Relaxed surfaces of Sr8Ni11Rh (P-3m1)

Miller indices refer to the conventional cell with roughly a = 8.2 Å, c = 8.6 Å. A slab's termination, or an adsorbate's site, needn't be the most stable one. Unless it was free, the lattice is the bulk crystal's, which may come from another functional.

A (0001) slab (22 Ni, 2 Rh and 16 Sr atoms, net moment 7 μB), relaxed in r2SCAN+rVV10:
40
Lattice="8.1733 0 0 -4.0866 7.0783 0 0 0 28.8628" pbc="T T F"
Sr 0 2.352 7.747
Sr -2.05 5.902 7.747
Sr 2.05 5.902 7.747
Sr 4.087 2.359 7.753
Ni 0 4.719 9.742
Ni 2.085 1.204 9.758
Ni 6.088 1.204 9.758
Ni 4.087 4.671 9.758
Rh 0 0 10.088
Ni 4.087 0 10.107
Ni -2.043 3.539 10.107
Ni 2.043 3.539 10.107
Ni 0 2.407 10.473
Ni 4.087 2.359 10.489
Ni -2.002 5.875 10.473
Ni 2.002 5.875 10.473
Sr 2.039 1.177 12.517
Sr 6.134 1.177 12.517
Sr 0 4.719 12.522
Sr 4.087 4.724 12.517
Sr 0 2.354 16.346
Sr 4.087 2.359 16.341
Sr -2.048 5.901 16.346
Sr 2.048 5.901 16.346
Ni 2.085 1.204 18.389
Ni 6.088 1.204 18.389
Ni 0 4.719 18.374
Ni 4.087 4.671 18.389
Rh 0 0 18.774
Ni 4.087 0 18.756
Ni -2.044 3.539 18.756
Ni 2.044 3.539 18.756
Ni 0 2.408 19.105
Ni 4.087 2.359 19.121
Ni -2.002 5.874 19.105
Ni 2.002 5.874 19.105
Sr 2.037 1.176 21.116
Sr 6.137 1.176 21.116
Sr 0 4.719 21.11
Sr 4.087 4.727 21.116

A (11-22) slab (44 Ni, 4 Rh and 32 Sr atoms, net moment 16.5 μB), relaxed in r2SCAN+rVV10 with the first 40 atoms held:
80
Lattice="11.8952 0 0 0 14.1566 0 0 0 29.1019" pbc="T T F"
Ni 1.512 5.875 12.056
Ni 1.456 12.953 12.115
Sr 10.482 4.724 12.157
Sr 10.476 11.797 12.152
Ni 1.736 3.539 12.323
Ni 1.736 10.617 12.323
Sr 4.885 2.354 12.489
Ni 2.015 8.282 12.531
Sr 4.891 9.438 12.494
Ni 1.959 1.203 12.59
Sr 9.075 1.177 13.645
Ni 0.074 2.359 13.564
Sr 9.081 8.255 13.638
Ni 0.08 9.485 13.57
Ni 0.332 0 13.808
Rh 0.332 7.078 13.808
Ni 0.583 4.672 14.045
Sr 3.477 5.901 13.977
Sr 3.484 12.98 13.97
Ni 0.589 11.797 14.051
Ni 10.6 12.953 15.025
Sr 7.668 4.719 15.121
Ni 10.543 5.875 15.084
Sr 7.674 11.803 15.126
Ni 10.823 3.539 15.292
Ni 10.823 10.617 15.292
Ni 11.102 1.203 15.5
Sr 2.083 2.359 15.464
Sr 2.077 9.432 15.458
Ni 11.046 8.282 15.56
Ni 9.168 2.407 16.539
Ni 9.162 9.438 16.533
Sr 6.273 1.177 16.608
Sr 6.267 8.255 16.615
Rh 9.419 0 16.777
Ni 9.419 7.078 16.777
Sr 0.676 5.901 16.939
Sr 0.669 12.98 16.946
Ni 9.676 4.719 17.02
Ni 9.67 11.75 17.014
Sr 3.143 1.239 7.698
Sr 3.178 8.348 7.664
Sr 1.49 4.766 9.129
Sr 1.48 11.812 9.148
Ni 4.231 12.878 9.12
Ni 4.21 5.91 9.193
Ni 4.469 3.573 9.432
Ni 4.476 10.567 9.451
Ni 4.841 1.272 9.72
Ni 4.78 8.247 9.755
Sr 0.031 1.179 10.642
Ni 2.835 2.424 10.584
Ni 2.825 9.428 10.575
Sr 6.468 5.798 10.716
Sr 0.007 8.24 10.656
Rh 3.134 0.002 10.798
Ni 3.116 7.082 10.833
Sr 6.404 12.9 10.766
Ni 3.407 4.733 11.123
Ni 3.394 11.744 11.122
Ni 7.785 5.882 17.973
Ni 7.721 12.948 18.013
Ni 8.037 3.539 18.26
Ni 8.045 10.603 18.267
Sr 4.703 4.896 18.39
Sr 4.667 11.9 18.393
Ni 8.272 1.195 18.55
Sr 11.123 2.352 18.46
Ni 8.328 8.26 18.487
Sr 11.131 9.44 18.457
Ni 6.353 9.48 19.346
Ni 6.358 2.365 19.366
Ni 6.656 0.002 19.669
Rh 6.644 7.078 19.721
Ni 6.947 4.669 19.935
Ni 6.928 11.785 19.914
Sr 9.645 5.874 19.985
Sr 9.653 12.947 19.956
Sr 7.982 9.3 21.44
Sr 7.971 2.255 21.453

A (11-20) slab (33 Ni, 3 Rh and 24 Sr atoms, net moment 12.6 μB), relaxed in r2SCAN+rVV10 with the first 20 atoms held:
60
Lattice="8.6425 0 0 0 14.1566 0 0 0 25.6575" pbc="T T F"
Sr 1.919 1.177 11.823
Ni 4.321 3.539 11.828
Ni 3.975 5.875 11.787
Sr 6.723 5.901 11.832
Sr 1.919 8.255 11.832
Ni 4.667 8.282 11.787
Ni 4.321 10.617 11.828
Sr 6.723 12.98 11.823
Ni 4.667 1.203 11.868
Ni 3.975 12.953 11.868
Ni 4.321 0 13.871
Ni 3.967 2.359 13.871
Sr 6.731 2.359 13.871
Sr 1.919 4.724 13.871
Ni 4.667 4.672 13.871
Rh 4.321 7.078 13.871
Sr 6.723 9.432 13.871
Ni 3.975 9.485 13.871
Sr 1.911 11.797 13.871
Ni 4.675 11.797 13.871
Sr 6.623 5.789 7.532
Sr 2.019 8.368 7.532
Sr 2.028 1.264 7.598
Sr 6.615 12.892 7.598
Ni 4.724 1.265 7.792
Ni 3.919 12.891 7.792
Ni 4.308 3.581 7.853
Ni 3.941 5.916 7.852
Ni 4.701 8.24 7.852
Ni 4.335 10.576 7.853
Sr 6.741 2.327 9.734
Sr 1.891 4.777 9.707
Sr 6.752 9.38 9.707
Sr 1.902 11.83 9.734
Rh 4.321 0 9.768
Ni 3.952 2.42 9.816
Ni 4.704 4.732 9.806
Ni 4.321 7.078 9.801
Ni 3.938 9.425 9.806
Ni 4.691 11.736 9.816
Ni 4.678 1.192 15.862
Ni 4.312 3.535 15.888
Ni 3.942 5.881 15.942
Ni 4.7 8.275 15.942
Ni 4.33 10.621 15.888
Ni 3.964 12.964 15.862
Sr 1.9 1.221 16
Sr 6.735 5.84 15.992
Sr 1.908 8.317 15.992
Sr 6.742 12.935 16
Rh 4.321 0 17.91
Ni 3.915 2.414 17.86
Ni 4.679 4.703 17.87
Ni 4.321 7.078 17.867
Ni 3.964 9.453 17.87
Ni 4.728 11.743 17.86
Sr 6.602 2.171 18.179
Sr 1.989 4.839 18.165
Sr 6.653 9.318 18.165
Sr 2.041 11.986 18.179

A (11-21) slab (33 Ni, 3 Rh and 24 Sr atoms, net moment 12.4 μB), relaxed in r2SCAN+rVV10 with the first 24 atoms held:
60
Lattice="11.8952 0 0 3.4713 11.3774 0 0 0 26.6974" pbc="T T F"
Sr 11.889 1.46 11.394
Sr 7.674 7.146 11.403
Sr 3.484 5.508 11.605
Sr 11.17 11.206 11.609
Ni 10.6 6.351 12.241
Ni 2.888 0.641 12.315
Ni 12.227 4.649 12.426
Ni 8.015 10.338 12.426
Ni 9.67 8.657 12.536
Ni 1.959 2.948 12.61
Sr 9.075 3.79 13.246
Sr 4.86 9.47 13.242
Sr 4.885 2.152 13.448
Sr 12.565 7.838 13.457
Ni 11.97 2.991 14.121
Ni 7.735 8.722 14.125
Ni 1.736 1.285 14.273
Rh 9.419 6.974 14.273
Ni 11.102 5.226 14.421
Ni 6.868 10.957 14.424
Sr 10.482 0.418 15.098
Sr 6.273 6.109 15.089
Sr 2.083 4.478 15.303
Sr 9.763 10.158 15.299
Sr 9.19 8.333 7.634
Sr 1.53 2.626 7.668
Ni 4.284 1.592 8.609
Ni 11.895 7.353 8.674
Ni 13.537 5.666 8.821
Ni 9.392 11.3 8.834
Ni 3.362 4.066 8.954
Ni 11.062 9.648 9.002
Sr 6.335 3.149 9.507
Sr 10.48 4.85 9.514
Sr 14.04 8.829 9.475
Sr 6.291 10.535 9.53
Ni 1.405 4.048 10.441
Ni 9.122 9.672 10.431
Rh 3.135 2.32 10.559
Ni 10.804 8.002 10.588
Ni 4.844 0.579 10.767
Ni 12.484 6.325 10.759
Ni 4.967 11.002 15.919
Ni 9.146 5.274 15.981
Ni 10.846 3.617 16.103
Ni 6.626 9.314 16.102
Ni 0.623 1.945 16.231
Ni 8.277 7.624 16.311
Sr 3.457 1.08 17.184
Sr 7.583 2.78 17.236
Sr 11.139 6.761 17.172
Sr 3.348 8.54 17.222
Ni 10.533 1.98 17.691
Ni 6.367 7.655 17.721
Rh 0.375 0.284 17.94
Ni 8.066 5.976 17.896
Ni 9.737 4.261 18.038
Ni 5.559 9.934 18.04
Sr 12.453 3.21 19.087
Sr 8.227 8.977 19.088

A (12-32) slab (55 Ni, 5 Rh and 40 Sr atoms, net moment 20.1 μB), relaxed in r2SCAN+rVV10 with the first 36 atoms held:
100
Lattice="11.8952 0 0 0.6633 18.4787 0 0 0 26.6571" pbc="T T F"
Ni 7.735 18.313 11.418
Ni 1.512 9.035 11.463
Ni 3.14 7.331 11.623
Rh 9.419 16.57 11.623
Ni 4.767 5.627 11.782
Ni 11.102 14.828 11.827
Sr 4.196 0.743 12.133
Sr 10.482 9.982 12.125
Sr 0.669 17.581 12.249
Sr 6.292 8.337 12.255
Ni 5.696 3.426 12.533
Ni 11.97 12.698 12.567
Ni 7.352 1.757 12.76
Ni 1.736 10.997 12.76
Ni 9.007 0.088 12.987
Ni 3.397 9.295 12.953
Sr 2.802 4.412 13.27
Sr 9.075 13.656 13.265
Sr 10.507 2.771 13.387
Sr 4.885 12.011 13.395
Ni 4.264 7.165 13.693
Ni 10.6 16.366 13.738
Rh 5.948 5.423 13.897
Ni 12.227 14.662 13.897
Ni 7.631 3.68 14.102
Ni 1.959 12.958 14.056
Sr 1.389 8.074 14.408
Sr 7.674 17.313 14.4
Sr 9.093 6.433 14.524
Sr 3.484 15.668 14.529
Ni 8.498 1.55 14.842
Ni 2.888 10.757 14.807
Ni 4.544 9.088 15.035
Ni 10.823 18.328 15.035
Ni 12.484 16.626 15.227
Ni 6.199 7.419 15.262
Sr 6.004 2.337 7.542
Sr 12.29 11.576 7.53
Ni 0.657 7.491 7.82
Ni 6.768 16.755 7.909
Ni 1.857 5.565 8.312
Sr 9.431 8.338 8.306
Ni 8.063 14.823 8.313
Sr 3.781 17.601 8.37
Ni 3.424 3.843 8.525
Ni 9.693 13.119 8.5
Sr 4.808 6.502 8.641
Sr 11.075 15.767 8.681
Ni 4.179 1.696 9.343
Ni 10.409 10.989 9.33
Rh 12.098 9.201 9.374
Ni 6.496 18.455 9.42
Ni 8.332 16.815 9.531
Ni 2.114 7.515 9.585
Sr 1.265 2.648 9.697
Sr 7.52 11.893 9.665
Sr 9.069 0.971 9.939
Sr 3.422 10.179 9.907
Ni 2.902 5.345 10.331
Ni 9.167 14.564 10.297
Ni 4.55 3.653 10.518
Ni 10.846 12.913 10.512
Ni 6.219 1.96 10.642
Ni 0.602 11.224 10.685
Sr 11.836 6.315 10.769
Sr 6.222 15.55 10.8
Sr 7.652 4.668 11.022
Sr 2.053 13.9 11.016
Sr 11.926 11.749 15.645
Sr 5.662 2.523 15.661
Sr 1.471 0.905 15.897
Sr 7.765 10.116 15.881
Ni 7.107 5.222 16.045
Ni 1.433 14.491 15.99
Ni 8.755 3.515 16.134
Rh 3.127 12.758 16.173
Ni 10.374 1.817 16.295
Ni 4.818 11.006 16.337
Sr 4.248 6.197 16.723
Sr 10.519 15.449 16.742
Sr 6.385 13.77 16.936
Sr 0.171 4.496 16.994
Ni 11.902 18.074 17.04
Ni 5.613 8.831 17.083
Ni 7.481 7.207 17.24
Ni 1.809 16.446 17.236
Ni 9.138 5.48 17.319
Ni 3.508 14.794 17.362
Sr 8.566 0.661 18.05
Sr 2.895 9.884 17.985
Ni 9.855 3.339 18.147
Ni 4.324 12.513 18.208
Rh 11.565 1.629 18.348
Sr 10.166 8.063 18.324
Ni 5.917 10.796 18.333
Sr 4.474 17.341 18.402
Ni 7.143 8.859 18.758
Ni 1.475 18.039 18.808
Sr 7.318 4.838 19.133
Sr 1.67 14.002 19.077

A (10-13) slab (44 Ni, 4 Rh and 32 Sr atoms, net moment 15.2 μB), relaxed in r2SCAN+rVV10 with the first 42 atoms held:
80
Lattice="8.1733 0 0 4.0866 22.9262 0 0 0 29.6485" pbc="T T F"
Ni 6.13 14.721 12.156
Ni 10.217 14.721 12.156
Sr 6.135 19.995 12.603
Sr 10.212 19.995 12.603
Ni 6.171 12.427 12.716
Ni 10.176 12.427 12.716
Ni 4.087 13.803 12.903
Ni 8.173 13.762 12.929
Sr 4.087 6.164 13.037
Sr 8.173 6.162 13.046
Rh 4.087 11.443 13.49
Ni 8.173 11.443 13.49
Sr 4.087 16.722 13.944
Sr 8.173 16.724 13.934
Ni 4.087 9.084 14.077
Ni 8.173 9.124 14.051
Ni 2.002 10.459 14.264
Ni 6.171 10.459 14.264
Sr 2.039 2.891 14.377
Sr 6.135 2.891 14.377
Ni 2.043 8.165 14.824
Ni 6.13 8.165 14.824
Sr 6.125 13.439 15.271
Sr 10.221 13.439 15.271
Ni 2.084 5.871 15.384
Ni 6.089 5.871 15.384
Ni 4.087 7.206 15.597
Ni 8.173 7.246 15.572
Sr 4.087 22.534 15.705
Sr 8.173 22.532 15.715
Ni 4.087 4.887 16.158
Rh 8.173 4.887 16.158
Sr 4.087 10.168 16.602
Sr 8.173 10.166 16.612
Ni 8.173 2.527 16.745
Ni 4.087 2.568 16.72
Ni 2.084 3.903 16.932
Ni 6.089 3.903 16.932
Sr 6.135 19.262 17.046
Sr 10.212 19.262 17.046
Ni 2.043 1.609 17.493
Ni 6.13 1.609 17.493
Sr 8.173 19.359 7.787
Sr 4.088 19.45 7.805
Sr 6.125 16.06 9.042
Sr 10.224 16.068 9.04
Ni 6.081 18.993 10.038
Ni 10.267 19 10.039
Ni 8.171 20.274 10.317
Sr 4.086 12.742 10.402
Sr 8.174 12.751 10.387
Ni 4.087 20.207 10.382
Rh 8.173 17.949 10.673
Ni 4.086 17.95 10.756
Ni 8.174 15.631 11.384
Ni 4.085 15.666 11.361
Ni 6.097 17.009 11.598
Ni 10.248 17.013 11.604
Sr 2.046 9.473 11.731
Sr 6.127 9.468 11.734
Sr 2.04 6.859 17.916
Sr 6.134 6.863 17.913
Ni 6.088 22.258 18.065
Ni 10.259 22.26 18.071
Ni 4.086 0.701 18.267
Ni 8.174 0.674 18.301
Ni 4.088 21.3 18.852
Rh 8.173 21.292 18.877
Sr 4.086 3.585 19.263
Sr 8.175 3.587 19.252
Ni 8.174 18.89 19.327
Ni 4.087 18.961 19.297
Ni 10.265 20.312 19.648
Ni 6.083 20.312 19.651
Ni 6.107 18.077 19.976
Ni 10.24 18.078 19.978
Sr 2.042 0.255 20.64
Sr 6.13 0.255 20.643
Sr 4.083 19.634 21.887
Sr 8.175 19.7 21.861

A (10-13) slab (44 Ni, 4 Rh and 32 Sr atoms, net moment 17 μB), relaxed in r2SCAN+rVV10 with the first 42 atoms held:
80
Lattice="8.1733 0 0 4.0866 22.9262 0 0 0 29.6351" pbc="T T F"
Ni 4.087 17.999 12.149
Rh 8.173 17.999 12.149
Sr 4.087 0.352 12.603
Sr 8.173 0.354 12.593
Ni 8.173 15.64 12.736
Ni 4.087 15.68 12.711
Ni 6.089 17.015 12.923
Ni 10.258 17.015 12.923
Sr 2.048 9.448 13.037
Sr 6.125 9.448 13.037
Ni 6.13 14.721 13.483
Ni 10.217 14.721 13.483
Sr 6.135 19.995 13.93
Sr 10.212 19.995 13.93
Ni 6.171 12.427 14.044
Ni 10.176 12.427 14.044
Ni 4.087 13.803 14.231
Ni 8.173 13.762 14.256
Sr 4.087 6.164 14.364
Sr 8.173 6.162 14.374
Rh 4.087 11.443 14.818
Ni 8.173 11.443 14.818
Sr 4.087 16.722 15.271
Sr 8.173 16.724 15.261
Ni 4.087 9.084 15.404
Ni 8.173 9.124 15.379
Ni 2.002 10.459 15.592
Ni 6.171 10.459 15.592
Sr 2.039 2.891 15.705
Sr 6.135 2.891 15.705
Ni 2.043 8.165 16.152
Ni 6.13 8.165 16.152
Sr 6.125 13.439 16.598
Sr 10.221 13.439 16.598
Ni 2.084 5.871 16.712
Ni 6.089 5.871 16.712
Ni 4.087 7.206 16.924
Ni 8.173 7.246 16.899
Sr 4.087 22.534 17.032
Sr 8.173 22.532 17.042
Ni 4.087 4.887 17.486
Rh 8.173 4.887 17.486
Sr 6.06 22.862 7.739
Sr 10.286 22.862 7.739
Sr 4.087 19.34 8.993
Sr 8.173 19.416 9.016
Rh 8.173 1.498 9.477
Ni 4.087 22.124 10.038
Ni 8.173 22.305 10.035
Ni 2.01 0.536 10.363
Ni 6.163 0.536 10.363
Sr 6.144 16.036 10.378
Sr 10.203 16.036 10.378
Ni 6.144 21.214 10.751
Ni 10.202 21.214 10.751
Ni 6.091 18.957 11.35
Ni 10.256 18.957 11.35
Ni 4.087 20.288 11.58
Ni 8.173 20.364 11.566
Sr 4.087 12.718 11.735
Sr 8.173 12.75 11.717
Sr 8.173 10.145 17.913
Sr 4.087 10.166 17.901
Ni 8.173 2.548 18.079
Ni 4.087 2.559 18.056
Ni 2.09 3.924 18.285
Ni 6.083 3.924 18.285
Ni 2.067 1.664 18.9
Ni 6.107 1.664 18.9
Sr 2.045 6.854 19.253
Sr 6.128 6.854 19.253
Ni 6.085 22.328 19.298
Ni 10.261 22.328 19.298
Ni 4.087 0.595 19.599
Ni 8.173 0.721 19.633
Ni 4.087 21.435 20.031
Sr 4.087 3.482 20.633
Sr 8.173 3.592 20.612
Sr 2.012 0.12 21.879
Sr 6.161 0.12 21.879

A (01-12) slab (33 Ni, 3 Rh and 24 Sr atoms, net moment 11.4 μB), relaxed in r2SCAN+rVV10 with the first 26 atoms held:
60
Lattice="8.1733 0 0 0 16.5862 0 0 0 28.103" pbc="T T F"
Ni 0 10.122 11.895
Ni 4.087 10.167 11.912
Ni 2.043 11.314 12.207
Ni 6.13 11.314 12.207
Ni 0 12.461 12.502
Ni 4.087 12.505 12.52
Sr 2.048 8.046 13.026
Sr 6.125 8.046 13.026
Sr 0 1.009 13.228
Sr 4.087 1.018 13.224
Ni 2.084 13.127 13.72
Ni 6.089 13.127 13.72
Rh 0 14.335 14.051
Ni 4.087 14.335 14.051
Ni 2.084 15.542 14.383
Ni 6.089 15.542 14.383
Sr 0 11.074 14.875
Sr 4.087 11.065 14.879
Sr 2.048 4.037 15.077
Sr 6.125 4.037 15.077
Ni 0 16.208 15.601
Ni 4.087 16.164 15.583
Ni 2.043 0.769 15.896
Ni 6.13 0.769 15.896
Ni 4.087 1.916 16.191
Ni 0 1.96 16.208
Sr 2.049 8.394 7.711
Sr 6.124 8.394 7.711
Ni 4.087 6.5 8.879
Ni 0 6.58 8.923
Sr 0 11.497 9.539
Sr 4.087 11.489 9.546
Ni 1.996 7.044 10.066
Ni 6.178 7.044 10.066
Ni 0 8.281 10.422
Rh 4.087 8.253 10.407
Ni 2.011 9.504 10.677
Ni 6.162 9.504 10.677
Sr 0 4.9 11.108
Sr 4.087 4.954 11.156
Sr 2.035 14.556 11.409
Sr 6.138 14.556 11.409
Sr 2.03 14.115 16.703
Sr 6.143 14.115 16.703
Sr 4.087 7.218 17.059
Sr 0 7.268 17.081
Ni 2.004 2.574 17.421
Ni 6.17 2.574 17.421
Ni 0 3.771 17.72
Rh 4.087 3.763 17.775
Ni 1.998 5.003 17.995
Ni 6.175 5.003 17.995
Sr 0 0.583 18.582
Sr 4.087 0.592 18.58
Ni 0 5.574 19.251
Ni 4.087 5.664 19.293
Ni 2.015 6.654 19.541
Ni 6.158 6.654 19.541
Sr 2.051 3.705 20.441
Sr 6.122 3.705 20.441

A (10-11) slab (22 Ni, 2 Rh and 16 Sr atoms, net moment 8.1 μB), relaxed in r2SCAN+rVV10 with the first 14 atoms held:
40
Lattice="8.1733 0 0 4.0866 11.1712 0 0 0 26.3104" pbc="T T F"
Ni 4.087 10.029 11.533
Rh 8.173 10.029 11.533
Sr 2.048 1.462 12.145
Sr 6.125 1.462 12.145
Ni 6.089 9.534 12.683
Ni 10.258 9.534 12.683
Ni 4.087 8.26 13.134
Ni 8.173 8.237 13.176
Sr 4.087 5.178 13.667
Sr 8.173 5.175 13.657
Ni 6.13 7.787 14.271
Ni 10.217 7.787 14.271
Sr 4.087 10.399 14.886
Sr 8.173 10.396 14.876
Ni 8.173 1.462 7.832
Sr 8.173 10.041 8.068
Sr 4.087 9.722 8.177
Sr 4.087 3.37 8.761
Ni 1.984 1.196 8.975
Ni 6.189 1.196 8.975
Sr 8.173 3.715 9.43
Ni 4.087 0.718 9.938
Ni 8.173 0.629 10.023
Ni 6.102 10.493 10.357
Ni 10.244 10.493 10.357
Sr 6.146 7.434 10.901
Sr 10.2 7.434 10.901
Ni 4.087 7.339 15.406
Ni 8.173 7.36 15.416
Ni 6.15 6.029 15.787
Ni 10.197 6.029 15.787
Sr 2.007 2.927 16.64
Sr 6.167 2.927 16.64
Ni 8.173 5.542 16.885
Rh 4.087 5.509 17.015
Sr 6.131 8.071 17.661
Sr 10.215 8.071 17.661
Ni 1.993 5.227 18.089
Ni 6.18 5.227 18.089
Ni 8.173 4.4 18.82

A (12-32) slab (55 Ni, 5 Rh and 40 Sr atoms, net moment 19.5 μB), relaxed in r2SCAN+rVV10 with the first 36 atoms held:
100
Lattice="11.8952 0 0 0.6633 18.4787 0 0 0 26.768" pbc="T T F"
Ni 4.264 7.165 11.413
Ni 10.6 16.366 11.458
Rh 5.948 5.423 11.617
Ni 12.227 14.662 11.617
Ni 7.631 3.68 11.822
Ni 1.959 12.958 11.776
Sr 1.389 8.074 12.128
Sr 7.674 17.313 12.12
Sr 9.093 6.433 12.244
Sr 3.484 15.668 12.249
Ni 2.888 10.757 12.527
Ni 8.498 1.55 12.562
Ni 4.544 9.088 12.755
Ni 10.823 18.328 12.755
Ni 12.484 16.626 12.947
Ni 6.199 7.419 12.982
Sr 5.603 2.508 13.26
Sr 11.889 11.743 13.265
Sr 1.413 0.863 13.389
Sr 7.699 10.102 13.381
Ni 7.128 5.219 13.733
Ni 1.456 14.496 13.687
Ni 8.756 3.514 13.892
Rh 3.14 12.754 13.892
Ni 10.383 1.81 14.051
Ni 4.823 11.011 14.097
Sr 4.203 6.165 14.394
Sr 10.476 15.405 14.402
Sr 11.908 4.52 14.524
Sr 6.285 13.764 14.519
Ni 5.69 8.881 14.837
Ni 11.976 18.088 14.802
Ni 7.352 7.18 15.029
Ni 1.736 16.419 15.029
Ni 9.013 5.478 15.222
Ni 3.391 14.75 15.257
Sr 8.835 0.41 7.525
Ni 9.674 14.77 7.853
Ni 3.234 5.512 7.974
Ni 4.594 3.629 8.317
Sr 0.344 6.578 8.31
Ni 10.922 12.886 8.32
Sr 6.592 15.695 8.339
Ni 6.225 1.952 8.499
Ni 0.587 11.171 8.532
Sr 7.617 4.614 8.699
Sr 1.982 13.825 8.659
Ni 1.605 9.138 9.166
Ni 7.606 18.317 9.328
Ni 3.016 7.277 9.434
Rh 9.298 16.533 9.368
Ni 4.856 5.628 9.53
Ni 11.182 14.849 9.584
Sr 4.041 0.744 9.683
Sr 6.101 8.316 9.745
Sr 10.416 9.965 9.795
Sr 12.523 17.518 9.913
Ni 5.696 3.409 10.296
Ni 11.966 12.669 10.334
Ni 7.379 1.763 10.508
Ni 1.655 10.943 10.588
Ni 9.028 0.074 10.684
Ni 3.388 9.277 10.69
Sr 2.722 4.4 10.804
Sr 9.011 13.651 10.793
Sr 10.473 2.754 11.001
Sr 4.826 11.989 11.038
Sr 8.449 0.621 15.65
Sr 10.628 8.226 15.749
Sr 2.851 9.845 15.68
Sr 4.962 17.423 15.896
Ni 9.851 3.348 15.992
Ni 4.296 12.547 16.026
Rh 11.537 1.601 16.177
Ni 7.605 9.171 16.243
Ni 5.939 10.836 16.152
Ni 2.01 18.337 16.329
Sr 7.048 4.347 16.745
Sr 9.203 11.915 16.738
Sr 1.433 13.498 16.741
Sr 2.937 2.585 16.923
Ni 8.523 6.967 17.02
Ni 2.792 16.155 17.074
Ni 10.303 5.334 17.185
Ni 11.96 3.642 17.33
Ni 6.303 12.815 17.314
Ni 4.641 14.52 17.252
Sr 5.852 8.044 18.041
Sr 11.985 17.223 17.988
Ni 7.141 10.729 18.123
Ni 0.857 1.36 18.203
Rh 8.961 9.12 18.216
Sr 1.18 6.148 18.296
Ni 3.102 18.115 18.333
Sr 7.314 15.336 18.399
Ni 10.25 7.129 18.609
Ni 4.305 16.177 18.767
Sr 10.131 2.898 19.061
Sr 4.441 12.078 19.092
Sr 11.442 9.867 19.388
